Relaxed structures: Pm-3m Sc3InN(110) on Fm-3m Au(111)

4 cells of Sc3InN(110) on 15 of Au(111), with [1-11] along [2-31]; the film is strained by −0.1% and −2.1% in the plane and +0.7% along its normal. The learned potential PET-MAD placed the film on the substrate, for up to three pairs of terminations. DFT then relaxed up to 6 Å on each side of the interface, with the rest of the substrate held and the rest of the film rigid, and the same atoms of each slab alone.

The interface (75 Au, 16 In, 16 N and 48 Sc atoms), relaxed in r2SCAN+rVV10:
155
Lattice="-1.4537 7.5535 0 -14.5368 0 0 0 0 38.4" pbc="T T F"
Au -14.535 1.676 7.368
Au -11.628 1.676 7.368
Au -8.721 1.676 7.368
Au -5.813 1.676 7.368
Au -2.906 1.676 7.368
Au -13.082 4.194 7.368
Au -10.174 4.194 7.368
Au -7.267 4.194 7.368
Au -4.36 4.194 7.368
Au -1.452 4.194 7.368
Au -14.535 6.712 7.368
Au -11.628 6.712 7.368
Au -8.721 6.712 7.368
Au -5.813 6.712 7.368
Au -2.906 6.712 7.368
Au -13.083 2.514 9.796
Au -10.176 2.514 9.796
Au -7.268 2.514 9.796
Au -4.361 2.514 9.796
Au -1.454 2.514 9.796
Au -14.537 5.032 9.796
Au -11.629 5.032 9.796
Au -8.722 5.032 9.796
Au -5.814 5.032 9.796
Au -2.907 5.032 9.796
Au -13.083 7.55 9.796
Au -10.176 7.55 9.796
Au -7.268 7.55 9.796
Au -4.361 7.55 9.796
Au -1.454 7.55 9.796
Au -13.083 0.839 12.167
Au -10.176 0.839 12.167
Au -7.268 0.839 12.167
Au -4.361 0.839 12.167
Au -1.454 0.839 12.167
Au -14.537 3.357 12.167
Au -11.629 3.357 12.167
Au -8.722 3.357 12.167
Au -5.815 3.357 12.167
Au -2.907 3.357 12.167
Au -13.083 5.875 12.167
Au -10.176 5.875 12.167
Au -7.268 5.875 12.167
Au -4.361 5.875 12.167
Au -1.454 5.875 12.167
Au -7.47 4.047 14.417
Au -1.272 4.25 14.413
Au -4.535 4.274 14.45
Au -2.654 1.77 14.511
Au -11.745 6.679 14.499
Au -8.541 6.705 14.536
Au -14.519 6.765 14.542
Au -5.607 7.001 14.479
Au -5.803 1.713 14.595
Au -13.031 4.136 14.618
Au -10.23 4.219 14.594
Au -2.804 6.718 14.619
Au -8.797 1.499 14.697
Au -11.655 1.648 14.772
Au -14.433 1.691 15.169
Au -6.311 5.369 16.428
Au -2.866 3.716 16.485
Au -10.237 6.468 16.736
Au -7.329 2.664 16.869
Au -3.953 1.174 17.024
Au -10.203 2.599 17.049
Au -14.709 4.229 17.107
Au -15.556 6.926 17.143
Au -6.414 0.125 17.305
Au -3.762 6.426 17.323
Au -12.051 4.582 17.383
Sc -12.998 1.955 17.704
Au -12.771 7.281 17.66
Au -1.28 1.616 17.828
Au -5.035 3.578 18.13
Au -8.463 4.829 18.142
Sc -8.74 0.964 18.68
Sc -2.242 4.64 18.902
Sc -6.078 6.385 18.917
Sc -13.775 5.287 19.668
Sc -10.271 3.533 19.798
Sc -5.913 1.565 19.861
Sc -3.373 7.293 20.007
In -11.29 0.625 20.328
N -7.978 2.266 20.304
N -4.02 0.433 20.391
In -0.669 2.47 20.37
N -1.502 6.101 20.357
In -8.756 6.281 20.427
N -12.049 4.374 20.488
In -4.677 4.386 20.626
Sc -7.424 3.837 21.633
Sc -13.861 0.001 21.714
Sc -8.645 1.042 21.819
Sc -3.379 1.943 21.758
Sc -12.663 2.915 21.805
Sc -11.406 5.779 21.811
Sc -2.011 4.778 21.904
Sc -6.096 6.695 21.925
Sc -11.295 0.522 23.412
N -13.283 1.432 23.43
In -6.026 1.453 23.439
Sc -0.741 2.344 23.404
In -10.02 3.347 23.424
Sc -8.756 6.155 23.434
In -3.456 7.101 23.442
N -2.732 3.316 23.463
Sc -4.758 4.255 23.473
In -13.994 5.221 23.48
N -6.76 5.208 23.461
N -10.744 7.133 23.458
Sc -13.926 0.011 25.011
Sc -8.656 0.954 25.011
Sc -3.387 1.899 25.011
Sc -12.654 2.842 25.011
Sc -7.385 3.788 25.011
Sc -2.115 4.731 25.011
Sc -11.383 5.676 25.011
Sc -6.112 6.619 25.011
In -11.27 0.522 26.588
N -4.02 0.495 26.576
Sc -6.024 1.429 26.573
N -8.017 2.383 26.576
In -0.731 2.41 26.588
Sc -10.021 3.318 26.573
N -12.015 4.272 26.576
In -4.728 4.298 26.588
Sc -14.019 5.206 26.573
In -8.726 6.187 26.588
N -1.476 6.16 26.576
Sc -3.48 7.095 26.573
Sc -13.886 0.094 28.054
Sc -3.347 1.982 28.054
Sc -7.344 3.871 28.054
Sc -11.342 5.759 28.054
Sc -8.619 1.059 28.316
Sc -12.617 2.947 28.316
Sc -2.077 4.835 28.316
Sc -6.075 6.724 28.316
In -5.978 1.548 29.633
In -9.976 3.437 29.633
In -13.973 5.325 29.633
In -3.434 7.213 29.633
N -13.322 1.35 29.729
N -2.783 3.239 29.729
N -6.78 5.127 29.729
N -10.778 7.016 29.729
Sc -11.226 0.611 29.86
Sc -0.686 2.5 29.86
Sc -4.684 4.388 29.86
Sc -8.682 6.277 29.86
Sc -3.449 1.764 31.015
Sc -7.447 3.652 31.015
Sc -11.445 5.541 31.015
Sc -15.442 7.429 31.015

The strained slab of Pm-3m Sc3InN(110) alone (16 In, 16 N and 48 Sc atoms), relaxed in r2SCAN+rVV10:
80
Lattice="-1.4537 7.5535 0 -14.5368 0 0 0 0 25.6" pbc="T T F"
Sc -8.695 0.883 6.713
Sc -12.693 2.771 6.713
Sc -2.154 4.66 6.713
Sc -6.152 6.549 6.713
Sc -5.972 1.53 7.989
Sc -9.969 3.419 7.989
Sc -13.967 5.307 7.989
Sc -3.428 7.195 7.989
N -4.058 0.409 8.062
In -11.265 0.571 8.117
N -8.056 2.297 8.062
In -0.726 2.459 8.117
N -12.053 4.185 8.062
In -4.724 4.348 8.116
N -1.514 6.074 8.062
In -8.722 6.236 8.117
Sc -13.894 0.103 9.501
Sc -3.355 1.991 9.501
Sc -7.353 3.879 9.501
Sc -11.35 5.768 9.501
Sc -8.63 1.018 9.724
Sc -12.628 2.906 9.724
Sc -2.088 4.795 9.724
Sc -6.086 6.683 9.724
Sc -11.294 0.488 11.23
N -13.289 1.437 11.225
In -6.006 1.459 11.21
Sc -0.755 2.377 11.23
In -10.003 3.347 11.21
N -2.75 3.325 11.225
Sc -4.753 4.265 11.23
In -14.001 5.236 11.21
N -6.747 5.214 11.225
Sc -8.75 6.153 11.23
N -10.745 7.102 11.225
In -3.462 7.124 11.21
Sc -13.927 0.011 12.802
Sc -8.657 0.954 12.802
Sc -3.388 1.899 12.802
Sc -12.655 2.842 12.802
Sc -7.386 3.787 12.802
Sc -2.115 4.731 12.802
Sc -11.383 5.676 12.802
Sc -6.113 6.619 12.802
In -11.27 0.522 14.38
N -4.021 0.495 14.368
Sc -6.025 1.429 14.364
N -8.018 2.383 14.368
In -0.731 2.41 14.38
Sc -10.022 3.318 14.364
N -12.016 4.271 14.368
In -4.729 4.298 14.38
Sc -14.02 5.206 14.364
In -8.727 6.187 14.38
N -1.476 6.16 14.368
Sc -3.481 7.095 14.364
Sc -13.887 0.094 15.846
Sc -3.348 1.982 15.846
Sc -7.345 3.87 15.846
Sc -11.343 5.759 15.846
Sc -8.62 1.059 16.108
Sc -12.617 2.947 16.108
Sc -2.078 4.835 16.108
Sc -6.076 6.724 16.108
In -5.979 1.548 17.425
In -9.977 3.437 17.425
In -13.974 5.325 17.425
In -3.435 7.213 17.425
N -13.322 1.35 17.52
N -2.783 3.239 17.52
N -6.781 5.127 17.52
N -10.778 7.016 17.52
Sc -11.227 0.611 17.652
Sc -0.687 2.5 17.652
Sc -4.685 4.388 17.652
Sc -8.683 6.277 17.652
Sc -3.45 1.764 18.806
Sc -7.448 3.652 18.806
Sc -11.445 5.541 18.806
Sc -15.443 7.429 18.806
